Relaxed structures: Al0.3125Ga0.6875As/In0.1875Ga0.8125As0.75P0.25 on GaAs(001)

Each layer is strained to the substrate's lattice, and an alloy is one quasirandom cell.

A superlattice of the two layers (Al9As42Ga34In5P6), relaxed in r2SCAN:
96
Lattice="7.9917 0 0 0 7.9917 0 0 0 34.094" pbc="T T T"
Al 3.992 0.011 0.739
Ga 4.001 3.996 0.724
Al 7.985 4.039 0.75
Al 0.004 7.955 0.772
As 2.003 4.014 2.148
As 5.989 4.014 2.159
As 2.007 7.976 2.165
As 5.985 7.976 2.159
Ga 1.999 2.002 3.56
Al 5.992 1.998 3.555
Ga 2.009 5.991 3.586
Ga 5.983 5.994 3.585
As 3.998 2 4.974
As 7.989 2.001 4.971
As 0 5.992 4.983
As 3.997 5.993 5.002
Ga 0.003 0.001 6.39
Ga 3.994 0.004 6.396
Ga 0.002 3.995 6.391
Ga 3.994 3.992 6.397
As 1.998 0.003 7.807
As 5.995 0.001 7.805
As 1.997 3.993 7.806
As 5.995 3.994 7.804
Al 1.997 2 9.216
Ga 5.994 2 9.216
Ga 1.999 5.992 9.212
Ga 5.994 5.991 9.217
As 0.003 1.999 10.627
As 3.993 1.996 10.627
As 0.003 5.993 10.635
As 3.994 5.995 10.635
Al 4 0.004 12.044
Al 7.99 0.004 12.037
Al 0 3.991 12.039
Ga 3.994 3.992 12.046
As 1.997 0.012 13.445
As 5.997 0.011 13.451
As 1.994 3.983 13.466
As 5.998 3.981 13.453
Ga 1.996 6.003 14.847
Ga 5.998 5.992 14.841
Ga 2 1.986 14.9
Al 5.992 1.995 14.888
As 3.999 6.001 16.237
As 4.001 1.985 16.314
As 7.987 1.986 16.313
As 7.99 5.999 16.256
Ga 0.007 4.017 17.68
Ga 3.989 4.03 17.665
Ga 4.033 7.95 17.705
Ga 7.955 7.961 17.718
As 2.006 4.076 19.092
As 5.987 4.071 19.053
As 2.005 7.911 19.091
P 5.987 7.913 19.05
Ga 5.99 6.038 20.483
In 2.044 1.997 20.642
In 5.957 1.956 20.557
Ga 2.001 5.997 20.588
As 4.043 6.002 21.967
As 7.944 6.003 21.961
P 4.032 1.993 22.178
As 7.964 1.994 22.171
Ga 4.07 4.002 23.427
Ga 4.064 7.987 23.435
Ga 7.916 4.049 23.459
Ga 7.923 7.941 23.468
P 5.987 4.005 24.848
As 2.004 4.093 24.758
As 2.005 7.894 24.757
P 5.986 7.982 24.848
Ga 5.993 1.997 26.19
Ga 2.004 5.999 26.247
Ga 5.986 5.994 26.168
In 1.995 1.991 26.271
As 4.02 6 27.613
As 7.966 6 27.613
As 4.113 1.988 27.749
As 7.871 1.987 27.751
Ga 4.027 4.045 29.065
Ga 7.959 4.039 29.072
Ga 4.067 7.937 29.1
Ga 7.919 7.942 29.109
As 2.002 4.077 30.435
As 2.003 7.911 30.435
As 5.988 4.099 30.5
P 5.986 7.886 30.492
Ga 2.001 5.996 31.935
In 2.038 1.998 31.985
In 5.953 1.956 31.961
Ga 5.99 6.039 31.952
As 0.004 6.006 33.373
As 3.99 6.008 33.378
P 4.002 1.994 33.555
As 7.985 1.994 33.552
